Relaxed point defects in Ba2CaBi2 (Cmc21)

Each is one defect in a periodic cell, named by the atoms that it adds and removes. Nearby atoms may have rearranged, and its site needn't be the most stable one. Unless it was free, the lattice is the bulk crystal's, which may come from another functional.

One interstitial Sb atom (Ba20Bi20Ca10Sb, charge -3), relaxed in r2SCAN+rVV10:
51
Lattice="-2.5845 -9.646 -8.6942 2.5845 -9.646 8.6942 -10.3379 0 8.6942" pbc="T T T"
Ba -2.658 -10.442 -4.332
Ca -5.173 -7.693 -3.051
Bi -2.565 -6.17 -2.306
Ba -2.766 -13.505 -1.481
Bi -5.155 -10.42 -1.481
Ba -0.006 -18.727 0.006
Ba -7.745 -8.786 -0.011
Ba -2.596 -8.754 0.078
Ca -10.215 -11.495 1.236
Ca -0.074 -11.483 1.332
Ca -5.16 -11.36 1.474
Ca -2.547 -2.031 1.614
Bi -5.338 -3.464 1.787
Bi 0.209 -3.472 1.817
Bi -7.692 -13.048 2.174
Bi -2.617 -13.022 2.224
Bi -2.562 -18.074 2.492
Bi -10.348 -8.448 2.507
Bi 0.027 -8.453 2.599
Ba -5.171 -15.464 2.712
Bi -5.201 -8.367 2.667
Ba -0.042 -15.436 2.824
Ba -7.754 -5.743 2.909
Ba -2.597 -5.736 2.907
Ba -7.792 -10.291 4.354
Ba -2.587 -10.245 4.426
Ba -5.056 -0.789 4.352
Sb -2.568 -3.03 4.708
Ca -7.755 -17.449 5.613
Ca -10.374 -7.794 5.638
Ca -5.178 -7.811 5.809
Ca 0.015 -7.833 5.774
Bi -5.221 -15.817 6.328
Bi -10.342 -15.899 6.515
Bi -7.768 -6.247 6.462
Bi -2.572 -6.518 6.757
Bi -7.71 -1.17 6.811
Bi -5.265 -10.874 6.852
Bi 0.037 -10.903 6.918
Bi -10.371 -10.817 6.904
Ba -2.615 -13.495 7.071
Ba -10.292 -3.846 7.12
Ba -7.794 -13.526 7.229
Ba -4.983 -3.856 7.185
Ba -7.808 -8.939 8.692
Ba -2.55 -9.275 8.808
Ca -5.28 -11.522 9.984
Bi -7.835 -13.066 10.827
Bi -5.222 -8.48 11.178
Ba -7.73 -5.738 11.595
Ba -7.763 -10.357 13.057

One interstitial Sb atom (Ba20Bi20Ca10Sb, charge -1), relaxed in r2SCAN+rVV10:
51
Lattice="-2.5845 -9.646 -8.6942 2.5845 -9.646 8.6942 -10.3379 0 8.6942" pbc="T T T"
Ba -2.61 -10.216 -4.303
Ca -5.311 -7.833 -3.124
Sb -2.716 -6.348 -2.734
Bi -5.2 -10.817 -1.838
Ba -2.594 -13.449 -1.607
Bi -1.492 -5.378 -0.064
Ba -0.041 -18.692 -0.045
Ba -7.787 -9.03 -0.013
Ba -2.589 -8.737 0.001
Ca -2.438 -2.273 1.123
Ca -10.476 -11.639 1.296
Ca -5.157 -11.507 1.276
Ca -0.027 -11.456 1.361
Bi -2.593 -13.084 2.011
Bi -7.781 -13.039 2.072
Bi -5.24 -3.381 2.127
Bi -2.617 -18.229 2.447
Bi -10.365 -8.522 2.478
Ba -0.075 -15.506 2.57
Bi -5.183 -8.515 2.551
Bi -0.048 -8.457 2.616
Bi 0.003 -3.522 2.603
Ba -7.729 -5.847 2.739
Ba -5.174 -15.42 2.778
Ba -2.764 -5.74 3.182
Ba -5.167 -0.74 4.3
Ba -2.604 -10.467 4.355
Ba -7.8 -10.359 4.352
Ca -7.714 -17.41 5.694
Ca -5.132 -7.872 5.719
Ca -10.352 -7.73 5.679
Ca -0.074 -7.735 5.725
Ba -10.275 -3.736 6.199
Bi -7.692 -6.228 6.261
Bi -5.18 -15.834 6.515
Bi -10.334 -15.902 6.554
Bi -2.628 -6.267 6.736
Bi 0 -10.826 6.792
Bi -7.77 -1.182 6.84
Bi -5.215 -10.906 6.894
Bi -10.352 -10.766 6.917
Ba -5.2 -3.886 7.223
Ba -2.391 -13.684 7.324
Ba -7.769 -13.51 7.351
Ba -2.553 -9.158 8.723
Ba -7.806 -8.784 8.672
Ca -5.249 -11.505 10.047
Bi -7.803 -13.061 10.99
Bi -5.174 -8.424 11.207
Ba -7.736 -5.765 11.692
Ba -7.764 -10.114 12.998

One interstitial Sb atom (Ba20Bi20Ca10Sb, charge +1), loosely relaxed in r2SCAN+rVV10:
51
Lattice="-2.5845 -9.646 -8.6942 2.5845 -9.646 8.6942 -10.3379 0 8.6942" pbc="T T T"
Ba -2.602 -10.398 -4.379
Ca -5.197 -7.814 -3.087
Sb -2.603 -6.315 -2.384
Bi -5.195 -10.878 -1.887
Ba -2.604 -13.538 -1.413
Ba -0.021 -18.58 -0.071
Ba -7.771 -8.994 -0.046
Ba -2.727 -8.968 -0.038
Bi -0.678 -6.168 0.534
Ca -10.365 -11.557 1.19
Ca -2.605 -1.916 1.178
Ca -5.203 -11.545 1.283
Ca -0.008 -11.507 1.313
Bi -5.248 -3.33 2.005
Bi -7.791 -13.062 2.063
Bi -2.592 -13.054 2.113
Bi -0.049 -3.537 2.078
Bi -2.572 -18.168 2.46
Bi -10.409 -8.539 2.46
Bi -5.213 -8.505 2.511
Bi -0.038 -8.449 2.596
Ba -7.773 -5.808 2.704
Ba -0.034 -15.46 2.818
Ba -5.175 -15.411 2.825
Ba -2.933 -5.673 3.161
Ba -7.808 -10.387 4.328
Ba -5.192 -0.698 4.293
Ba -2.69 -10.393 4.358
Ca -7.736 -17.389 5.639
Ca -10.352 -7.792 5.623
Ca -5.18 -7.86 5.682
Ca -0.085 -7.722 5.739
Bi -7.706 -6.21 6.184
Bi -10.355 -15.87 6.441
Bi -5.165 -15.876 6.459
Bi -0.019 -10.828 6.747
Bi -2.647 -6.247 6.657
Ba -10.27 -3.822 6.669
Bi -7.764 -1.168 6.783
Bi -5.252 -10.882 6.865
Bi -10.386 -10.822 6.882
Ba -2.565 -13.575 7.185
Ba -5.22 -3.897 7.202
Ba -7.768 -13.544 7.331
Ba -7.828 -8.755 8.632
Ba -2.625 -9.048 8.704
Ca -5.288 -11.468 10.005
Bi -7.804 -13.054 10.981
Bi -5.216 -8.401 11.166
Ba -7.691 -5.743 11.632
Ba -7.714 -10.175 13.002

One interstitial Sb atom (Ba20Bi20Ca10Sb, charge +3), relaxed in r2SCAN+rVV10:
51
Lattice="-2.5845 -9.646 -8.6942 2.5845 -9.646 8.6942 -10.3379 0 8.6942" pbc="T T T"
Ba -2.592 -10.653 -4.37
Ca -5.129 -7.844 -2.965
Bi -2.536 -6.195 -2.05
Bi -5.139 -10.891 -1.801
Ba -2.598 -13.587 -1.206
Ba -7.753 -8.999 0.036
Ba -2.691 -9.062 0.056
Sb -0.026 -6.261 0.189
Ca -2.614 -1.902 1.135
Ca -10.352 -11.584 1.157
Ca -5.17 -11.524 1.392
Ca -0.005 -11.531 1.448
Bi -0.039 -3.692 1.801
Bi -7.757 -13.045 2.059
Bi -5.18 -3.393 2.089
Bi -2.574 -13.024 2.311
Bi -0.035 -8.312 2.526
Bi -2.501 -18.191 2.564
Bi -10.389 -8.583 2.564
Bi -5.245 -8.463 2.617
Ba -0.008 -15.463 2.927
Ba -7.782 -5.794 2.873
Ba -5.136 -15.381 2.983
Ba -2.832 -5.758 3.001
Ba -7.811 -10.5 4.404
Ba -5.11 -0.705 4.351
Ba -2.698 -10.262 4.452
Ca -7.664 -17.366 5.716
Ca -10.386 -7.909 5.68
Ca -0.035 -7.612 5.742
Ca -5.264 -7.802 5.791
Ba -10.383 -3.547 6.427
Bi -10.298 -15.824 6.492
Bi -2.669 -6.211 6.507
Bi -5.094 -15.88 6.562
Bi -7.888 -6.178 6.632
Bi -0.025 -10.688 6.755
Bi -7.731 -1.141 6.79
Bi -10.374 -10.893 6.978
Bi -5.207 -10.852 6.951
Ba -2.628 -13.469 7.207
Ba -5.155 -3.838 7.239
Ba -7.715 -13.575 7.478
Ba -10.317 -18.538 8.652
Ba -7.701 -9.042 8.724
Ba -2.582 -8.904 8.741
Ca -5.17 -11.474 10.138
Bi -7.759 -12.989 11.129
Bi -5.124 -8.371 11.221
Ba -7.555 -5.712 11.69
Ba -7.689 -10 13.055

One interstitial Sb atom (Ba20Bi20Ca10Sb, charge -2, atomic moments summing to 0.4 μB), loosely relaxed in r2SCAN+rVV10:
51
Lattice="-2.5845 -9.646 -8.6942 2.5845 -9.646 8.6942 -10.3379 0 8.6942" pbc="T T T"
Ba -2.596 -10.394 -4.342
Ca -5.171 -7.696 -3.091
Bi -2.568 -6.193 -2.311
Bi -5.15 -10.505 -1.555
Ba -2.707 -13.538 -1.467
Ba 0.001 -18.696 0.01
Ba -7.767 -8.813 -0.009
Ba -2.572 -8.768 0.061
Ca -10.253 -11.509 1.243
Ca -0.057 -11.487 1.332
Ca -5.159 -11.409 1.466
Ca -2.549 -1.968 1.602
Bi 0.155 -3.473 1.896
Bi -5.293 -3.448 1.866
Bi -7.71 -13.054 2.145
Bi -2.607 -13.037 2.194
Bi -2.568 -18.057 2.47
Bi -10.344 -8.448 2.493
Bi -5.188 -8.381 2.605
Bi 0.015 -8.442 2.586
Ba -5.179 -15.461 2.738
Ba -0.03 -15.431 2.822
Ba -7.752 -5.739 2.91
Ba -2.591 -5.695 3.04
Ba -7.787 -10.314 4.35
Ba -5.132 -0.729 4.348
Ba -2.578 -10.277 4.409
Sb -2.578 -2.875 4.821
Ca -7.764 -17.447 5.609
Ca -10.361 -7.79 5.629
Ca -5.188 -7.83 5.771
Ca 0.018 -7.846 5.764
Bi -5.213 -15.842 6.346
Bi -10.343 -15.9 6.506
Bi -7.764 -6.25 6.458
Bi -2.582 -6.495 6.692
Bi -5.246 -10.888 6.838
Bi -7.718 -1.182 6.813
Bi 0.021 -10.907 6.917
Bi -10.368 -10.823 6.892
Ba -2.599 -13.52 7.119
Ba -7.792 -13.535 7.227
Ba -10.307 -3.87 7.158
Ba -5.056 -3.882 7.195
Ba -7.799 -8.942 8.696
Ba -2.561 -9.228 8.79
Ca -5.258 -11.522 9.981
Bi -7.816 -13.067 10.816
Bi -5.217 -8.475 11.17
Ba -7.736 -5.748 11.597
Ba -7.762 -10.358 13.049

One interstitial Sb atom (Ba20Bi20Ca10Sb, atomic moments summing to 0.6 μB), relaxed in r2SCAN+rVV10:
51
Lattice="-2.5845 -9.646 -8.6942 2.5845 -9.646 8.6942 -10.3379 0 8.6942" pbc="T T T"
Ba -2.588 -10.349 -4.364
Ca -5.218 -7.838 -3.073
Sb -2.658 -6.307 -2.445
Bi -5.232 -10.908 -1.903
Ba -2.601 -13.532 -1.448
Ba -0.015 -18.627 -0.023
Ba -2.729 -9.115 -0.024
Ba -7.78 -8.978 -0.036
Bi -0.838 -6.371 0.201
Ca -2.584 -1.911 1.226
Ca -10.358 -11.528 1.257
Ca -5.225 -11.548 1.288
Ca 0.012 -11.495 1.331
Bi -5.239 -3.34 2.007
Bi -7.792 -13.072 2.104
Bi -2.594 -13.035 2.09
Bi -0.011 -3.464 2.058
Bi -2.596 -18.138 2.471
Bi -10.372 -8.483 2.495
Bi -5.213 -8.501 2.496
Bi -0.02 -8.448 2.615
Ba -7.762 -5.799 2.728
Ba -5.176 -15.409 2.836
Ba -0.029 -15.449 2.79
Ba -2.803 -5.7 3.059
Ba -2.641 -10.363 4.343
Ba -7.813 -10.344 4.341
Ba -5.212 -0.713 4.295
Ca -7.748 -17.394 5.644
Ca -10.361 -7.759 5.725
Ca -5.169 -7.835 5.652
Ca -0.057 -7.755 5.747
Bi -7.688 -6.184 6.187
Bi -10.35 -15.888 6.504
Bi -5.174 -15.871 6.455
Bi -2.628 -6.249 6.591
Bi -0.018 -10.841 6.788
Ba -10.262 -3.792 6.797
Bi -7.745 -1.152 6.819
Bi -10.36 -10.861 6.871
Bi -5.243 -10.856 6.853
Ba -2.564 -13.565 7.186
Ba -5.212 -3.905 7.225
Ba -7.765 -13.527 7.307
Ba -7.874 -8.728 8.629
Ba -2.629 -9.033 8.694
Ca -5.281 -11.455 9.988
Bi -7.786 -13.06 10.945
Bi -5.221 -8.394 11.169
Ba -7.766 -5.715 11.666
Ba -7.742 -10.217 13.019

One interstitial Sb atom (Ba20Bi20Ca10Sb, charge +2, atomic moments summing to 0.6 μB), relaxed in r2SCAN+rVV10:
51
Lattice="-2.5845 -9.646 -8.6942 2.5845 -9.646 8.6942 -10.3379 0 8.6942" pbc="T T T"
Ba -2.62 -10.486 -4.398
Ca -5.185 -7.814 -3.072
Sb -2.593 -6.296 -2.312
Bi -5.192 -10.877 -1.873
Ba -2.621 -13.544 -1.371
Ba -7.788 -8.997 -0.045
Ba -2.741 -8.993 -0.04
Bi -0.34 -6.218 0.433
Ca -2.622 -1.908 1.14
Ca -10.379 -11.573 1.159
Ca -5.208 -11.534 1.299
Ca -0.027 -11.527 1.33
Bi -7.793 -13.049 2.047
Bi -0.06 -3.58 2.012
Bi -5.225 -3.373 2.01
Bi -2.608 -13.039 2.159
Bi -2.565 -18.174 2.468
Bi -10.412 -8.557 2.463
Bi -5.24 -8.481 2.529
Bi -0.055 -8.419 2.575
Ba -7.796 -5.806 2.749
Ba -0.054 -15.463 2.831
Ba -5.178 -15.405 2.855
Ba -2.889 -5.718 3.079
Ba -7.833 -10.412 4.332
Ba -5.173 -0.719 4.291
Ba -2.705 -10.343 4.375
Ca -10.397 -7.843 5.594
Ca -7.722 -17.388 5.656
Ca -5.235 -7.832 5.7
Ca -0.077 -7.686 5.745
Bi -7.82 -6.211 6.331
Bi -10.345 -15.854 6.46
Bi -5.156 -15.875 6.469
Ba -10.376 -3.717 6.501
Bi -2.676 -6.233 6.568
Bi -0.051 -10.78 6.721
Bi -7.775 -1.172 6.767
Bi -5.253 -10.871 6.878
Bi -10.398 -10.836 6.9
Ba -2.59 -13.553 7.162
Ba -5.214 -3.874 7.199
Ba -7.76 -13.551 7.361
Ba -10.352 -18.576 8.616
Ba -7.77 -8.894 8.635
Ba -2.629 -8.997 8.691
Ca -5.248 -11.487 10.036
Bi -7.805 -13.031 11.017
Bi -5.183 -8.394 11.166
Ba -7.623 -5.73 11.663
Ba -7.712 -10.117 13.008
